Relaxed surfaces of FeCo4Al (P3m1)

Miller indices refer to the conventional cell with roughly a = 4.0 Å, c = 4.9 Å. A slab's termination, or an adsorbate's site, needn't be the most stable one. Unless it was free, the lattice is the bulk crystal's, which may come from another functional.

A (11-20) slab (5 Al, 20 Co and 5 Fe atoms, net moment 44.6 μB), relaxed in RPBE:
30
Lattice="4.9833 0 0 0 7.0151 0 0 0 22.2403" pbc="T T F"
Al 1.667 2.34 6.946
Fe 0.033 0.023 7.068
Co 0.768 4.692 7.138
Co 3.276 4.67 7.132
Co 4.157 2.374 7.187
Co 2.516 6.98 7.157
Co 0.813 1.169 9.078
Co 3.31 1.17 9.059
Fe 0.03 3.507 9.098
Co 2.519 3.487 9.101
Al 1.663 5.834 9.121
Co 4.156 5.855 9.074
Fe 0.016 0.004 11.12
Co 2.532 0.001 11.12
Al 1.653 2.327 11.12
Co 4.14 2.331 11.12
Co 0.81 4.673 11.12
Co 3.329 4.675 11.12
Fe 0.03 3.507 13.142
Co 2.519 3.487 13.14
Al 1.663 5.834 13.119
Co 0.813 1.169 13.162
Co 3.31 1.17 13.182
Co 4.156 5.855 13.166
Co 4.157 2.374 15.053
Co 0.768 4.692 15.103
Co 3.276 4.67 15.108
Co 2.516 6.98 15.083
Fe 0.033 0.023 15.172
Al 1.667 2.34 15.294

A (11-20) slab with O added as an adsorbate (10 Al, 40 Co, 10 Fe and 1 O atoms, net moment 89 μB), relaxed in RPBE with the first 36 atoms held:
61
Lattice="4.9833 7.0151 0 -4.9833 7.0151 0 0 0 22.2403" pbc="T T F"
Al -3.317 9.355 5.696
Al 1.667 9.355 5.696
Fe -4.951 7.038 5.818
Fe 0.033 7.038 5.818
Co -0.827 2.374 5.937
Co -1.707 4.67 5.882
Co 0.768 4.692 5.888
Co 3.276 4.67 5.882
Co -2.467 6.98 5.907
Co 2.516 6.98 5.907
Co -0.827 9.389 5.937
Co 0.768 11.707 5.888
Co 0.813 1.169 7.828
Fe 0.03 3.507 7.848
Co -0.827 5.855 7.824
Co 4.156 5.855 7.824
Co -1.674 8.185 7.809
Co 0.813 8.184 7.828
Co 3.31 8.185 7.809
Fe 0.03 10.522 7.848
Co -2.465 3.487 7.851
Al -3.32 5.834 7.871
Al 1.663 5.834 7.871
Co -2.465 10.502 7.851
Co -0.843 2.331 9.87
Al 1.653 2.327 9.87
Co -1.654 4.675 9.87
Co 0.81 4.673 9.87
Fe -4.967 7.019 9.87
Co -2.451 7.016 9.87
Fe 0.016 7.019 9.87
Co 2.532 7.016 9.87
Co -0.843 9.346 9.87
Al 1.653 9.342 9.87
Co -1.654 11.69 9.87
Co 0.81 11.688 9.87
Co 0.804 1.176 11.917
Co -2.468 3.485 11.886
Fe 0.032 3.508 11.889
Al -3.314 5.849 11.89
Al 1.669 5.836 11.861
Co -0.825 5.864 11.92
Co -1.693 8.179 11.945
Co 0.81 8.184 11.902
Co 3.312 8.177 11.921
Co -2.474 10.492 11.9
Fe 0.029 10.529 11.867
Co -0.823 12.87 11.913
Co -0.881 2.404 13.773
Co -1.715 4.672 13.85
Co 0.764 4.713 13.845
Co 2.524 6.982 13.82
Co -0.806 9.413 13.774
Co 0.748 11.674 13.832
Co 3.259 4.67 13.863
Co -2.431 6.967 13.899
Fe 0.036 7.052 13.905
Fe -4.973 7.001 13.996
Al 1.652 9.339 14.049
Al 1.682 2.429 14.122
O -3.692 7.935 15.071

A (11-20) slab with O added as an adsorbate (10 Al, 40 Co, 10 Fe and 1 O atoms, net moment 88.4 μB), relaxed in RPBE with the first 36 atoms held:
61
Lattice="4.9833 7.0151 0 -4.9833 7.0151 0 0 0 22.2403" pbc="T T F"
Al -3.317 9.355 5.696
Al 1.667 9.355 5.696
Fe -4.951 7.038 5.818
Fe 0.033 7.038 5.818
Co -0.827 2.374 5.937
Co -1.707 4.67 5.882
Co 0.768 4.692 5.888
Co 3.276 4.67 5.882
Co -2.467 6.98 5.907
Co 2.516 6.98 5.907
Co -0.827 9.389 5.937
Co 0.768 11.707 5.888
Co 0.813 1.169 7.828
Fe 0.03 3.507 7.848
Co -0.827 5.855 7.824
Co 4.156 5.855 7.824
Co -1.674 8.185 7.809
Co 0.813 8.184 7.828
Co 3.31 8.185 7.809
Fe 0.03 10.522 7.848
Co -2.465 3.487 7.851
Al -3.32 5.834 7.871
Al 1.663 5.834 7.871
Co -2.465 10.502 7.851
Co -0.843 2.331 9.87
Al 1.653 2.327 9.87
Co -1.654 4.675 9.87
Co 0.81 4.673 9.87
Fe -4.967 7.019 9.87
Co -2.451 7.016 9.87
Fe 0.016 7.019 9.87
Co 2.532 7.016 9.87
Co -0.843 9.346 9.87
Al 1.653 9.342 9.87
Co -1.654 11.69 9.87
Co 0.81 11.688 9.87
Co 0.814 1.164 11.918
Co -2.456 3.501 11.899
Fe 0.025 3.512 11.887
Al -3.31 5.846 11.898
Al 1.659 5.843 11.864
Co -0.825 5.851 11.901
Co 4.156 5.86 11.907
Co -1.671 8.178 11.928
Co 0.808 8.18 11.912
Co 3.305 8.188 11.914
Co -2.472 10.509 11.884
Fe 0.028 10.524 11.877
Co -0.847 2.383 13.782
Co 0.826 4.664 13.841
Co 3.277 4.682 13.845
Co 2.49 6.997 13.815
Co -0.832 9.409 13.779
Co 0.737 11.685 13.839
Fe 0 0.022 13.914
Co -2.542 7.047 13.883
Al 1.647 2.347 14.028
Co -1.728 4.646 13.953
Fe 0.028 7.056 13.977
Al 1.657 9.35 14.022
O -1.309 6.179 14.994

A (11-20) slab with O added as an adsorbate (10 Al, 40 Co, 10 Fe and 1 O atoms, net moment 89.1 μB), relaxed in RPBE with the first 36 atoms held:
61
Lattice="4.9833 7.0151 0 -4.9833 7.0151 0 0 0 22.2403" pbc="T T F"
Al -3.317 9.355 5.696
Al 1.667 9.355 5.696
Fe -4.951 7.038 5.818
Fe 0.033 7.038 5.818
Co -0.827 2.374 5.937
Co -1.707 4.67 5.882
Co 0.768 4.692 5.888
Co 3.276 4.67 5.882
Co -2.467 6.98 5.907
Co 2.516 6.98 5.907
Co -0.827 9.389 5.937
Co 0.768 11.707 5.888
Co 0.813 1.169 7.828
Fe 0.03 3.507 7.848
Co -0.827 5.855 7.824
Co 4.156 5.855 7.824
Co -1.674 8.185 7.809
Co 0.813 8.184 7.828
Co 3.31 8.185 7.809
Fe 0.03 10.522 7.848
Co -2.465 3.487 7.851
Al -3.32 5.834 7.871
Al 1.663 5.834 7.871
Co -2.465 10.502 7.851
Co -0.843 2.331 9.87
Al 1.653 2.327 9.87
Co -1.654 4.675 9.87
Co 0.81 4.673 9.87
Fe -4.967 7.019 9.87
Co -2.451 7.016 9.87
Fe 0.016 7.019 9.87
Co 2.532 7.016 9.87
Co -0.843 9.346 9.87
Al 1.653 9.342 9.87
Co -1.654 11.69 9.87
Co 0.81 11.688 9.87
Co 0.816 1.179 11.915
Co -2.469 3.49 11.88
Fe 0.037 3.518 11.903
Al -3.325 5.837 11.859
Al 1.658 5.821 11.898
Co 4.149 5.85 11.918
Co -0.825 5.853 11.915
Co -1.683 8.194 11.932
Co 0.815 8.184 11.907
Co 3.309 8.182 11.89
Co -2.456 10.502 11.893
Fe 0.023 10.525 11.891
Co -0.866 2.338 13.772
Co -1.725 4.657 13.84
Co -2.468 6.962 13.824
Co 2.535 7.034 13.811
Co -0.788 9.352 13.789
Co 0.756 11.714 13.841
Co 0.715 4.685 13.92
Fe -4.943 7.047 13.924
Fe 0.031 7.037 13.908
Co 3.316 4.746 13.969
Al -3.354 9.262 14.114
Al 1.661 9.379 14.05
O 2.045 3.771 15.019

A (11-20) slab (10 Al, 40 Co and 10 Fe atoms, net moment 88.7 μB), relaxed in RPBE with the first 36 atoms held:
60
Lattice="4.9833 7.0151 0 -4.9833 7.0151 0 0 0 22.2403" pbc="T T F"
Al -3.317 9.355 5.696
Al 1.667 9.355 5.696
Fe -4.951 7.038 5.818
Fe 0.033 7.038 5.818
Co -0.827 2.374 5.937
Co -1.707 4.67 5.882
Co 0.768 4.692 5.888
Co 3.276 4.67 5.882
Co -2.467 6.98 5.907
Co 2.516 6.98 5.907
Co -0.827 9.389 5.937
Co 0.768 11.707 5.888
Co 0.813 1.169 7.828
Fe 0.03 3.507 7.848
Co -0.827 5.855 7.824
Co 4.156 5.855 7.824
Co -1.674 8.185 7.809
Co 0.813 8.184 7.828
Co 3.31 8.185 7.809
Fe 0.03 10.522 7.848
Co -2.465 3.487 7.851
Al -3.32 5.834 7.871
Al 1.663 5.834 7.871
Co -2.465 10.502 7.851
Co -0.843 2.331 9.87
Al 1.653 2.327 9.87
Co -1.654 4.675 9.87
Co 0.81 4.673 9.87
Fe -4.967 7.019 9.87
Co -2.451 7.016 9.87
Fe 0.016 7.019 9.87
Co 2.532 7.016 9.87
Co -0.843 9.346 9.87
Al 1.653 9.342 9.87
Co -1.654 11.69 9.87
Co 0.81 11.688 9.87
Co 0.814 1.168 11.913
Co -2.463 3.485 11.89
Fe 0.029 3.505 11.89
Al -3.317 5.833 11.868
Al 1.666 5.834 11.869
Co -0.825 5.854 11.915
Co -1.673 8.183 11.93
Co 0.814 8.184 11.912
Co 3.312 8.183 11.929
Co -2.465 10.499 11.89
Fe 0.029 10.521 11.89
Co -0.823 12.869 11.915
Co -0.823 2.372 13.802
Co 0.773 4.69 13.85
Co -2.466 6.978 13.831
Co 2.519 6.979 13.832
Co -0.825 9.388 13.802
Co -1.704 4.667 13.86
Co 3.279 4.667 13.858
Fe -4.949 7.036 13.921
Fe 0.035 7.038 13.92
Co 0.774 11.707 13.851
Al -3.316 9.351 14.044
Al 1.668 9.352 14.044
